Relaxed structures from a DFT study of the aqueous equilibrium [MoO2(O2)(OH)]⁻ ⇌ [MoO3(O2)]²⁻ + H⁺; ligand, in any protonation state: peroxide

They can include metastable forms and fragments. Learned potentials proposed many of the starting structures.

A dissolved species (1 Mo and 5 O atoms, charge -2, singlet), relaxed in B3LYP-D4 in a continuum of water:
6
pbc="F F F"
Mo 0.24 0.16 0.085
O -1.538 -0.707 0.162
O -0.9 -0.986 -1.156
O 1.684 -0.832 0.147
O 0.037 0.815 1.719
O 0.477 1.55 -0.957

A dissolved species with 12 outer waters (24 H, 1 Mo and 17 O atoms, charge -2, singlet), relaxed in B3LYP-D4 in a continuum of water:
42
pbc="F F F"
Mo -0.822 -0.456 -0.658
O -1.983 -2 -1.142
O -1.055 -1.634 -2.234
O 0.905 -0.613 -0.418
O -1.501 -0.488 1.004
O -1.217 1.121 -1.3
O -1.38 3.618 -0.081
H -0.777 3.56 0.7
H -1.358 2.72 -0.481
O 0.37 3.438 2.044
H 0.25 2.51 2.381
H 0.119 4.009 2.786
O 1.687 -3.324 -0.761
H 1.535 -2.362 -0.655
H 0.844 -3.718 -0.43
O -0.579 -2.6 2.462
H -1.08 -2.715 3.283
H -0.997 -1.829 1.998
O -0.035 0.897 2.873
H -0.65 0.49 2.216
H 0.76 0.327 2.787
O -4.06 -1.038 1.71
H -4.182 -0.604 2.566
H -3.127 -0.825 1.453
O 0.68 2.409 -2.91
H 0.525 3.347 -2.652
H 0.016 1.911 -2.383
O -0.801 -4.167 0.162
H -0.745 -3.77 1.059
H -1.289 -3.482 -0.35
O 3.121 1.656 -1.88
H 3.777 2.186 -2.357
H 2.251 1.94 -2.258
O 0.047 4.967 -1.972
H -0.479 4.549 -1.239
H 0.804 5.382 -1.531
O 1.841 -1.13 2.187
H 1.643 -0.929 1.246
H 1.127 -1.757 2.426
O 1.667 -3.738 -3.48
H 2.459 -4.26 -3.674
H 1.691 -3.601 -2.5

A dissolved species with 12 outer waters (24 H, 1 Mo and 17 O atoms, charge -2, singlet), relaxed in B3LYP-D4 in a continuum of water:
42
pbc="F F F"
Mo -0.058 0.389 -1.544
O -1.783 -0.347 -2.133
O -0.875 -0.161 -3.289
O 1.334 -0.667 -1.464
O -0.674 0.484 0.136
O 0.424 2.027 -1.935
O -1.215 3.98 -2.92
H -0.584 3.336 -2.516
H -0.653 4.649 -3.338
O -2.631 -1.189 1.058
H -1.963 -0.558 0.695
H -2.338 -1.326 1.984
O -2.063 1.926 -4.691
H -1.632 1.174 -4.225
H -1.82 2.705 -4.146
O -1.735 -3.629 0.065
H -2.07 -2.745 0.345
H -0.811 -3.47 -0.237
O 0.631 -0.1 2.407
H 0.151 0.159 1.575
H 0.793 0.734 2.875
O 0.923 -3.297 -0.699
H 1.077 -2.367 -0.985
H 1.449 -3.391 0.11
O -1.126 -4.316 2.732
H -1.174 -3.413 3.112
H -1.349 -4.173 1.784
O -1.775 2.756 1.163
H -2.367 2.442 1.862
H -1.395 1.93 0.775
O 4.058 1.783 0.708
H 3.68 0.868 0.779
H 5.016 1.655 0.645
O 2.894 -0.684 0.855
H 2.168 -0.539 1.503
H 2.422 -0.711 -0.006
O -1.344 -1.623 3.542
H -0.589 -1.056 3.247
H -1.619 -1.277 4.404
O 3.068 2.928 -1.657
H 3.404 2.515 -0.83
H 2.149 2.599 -1.747
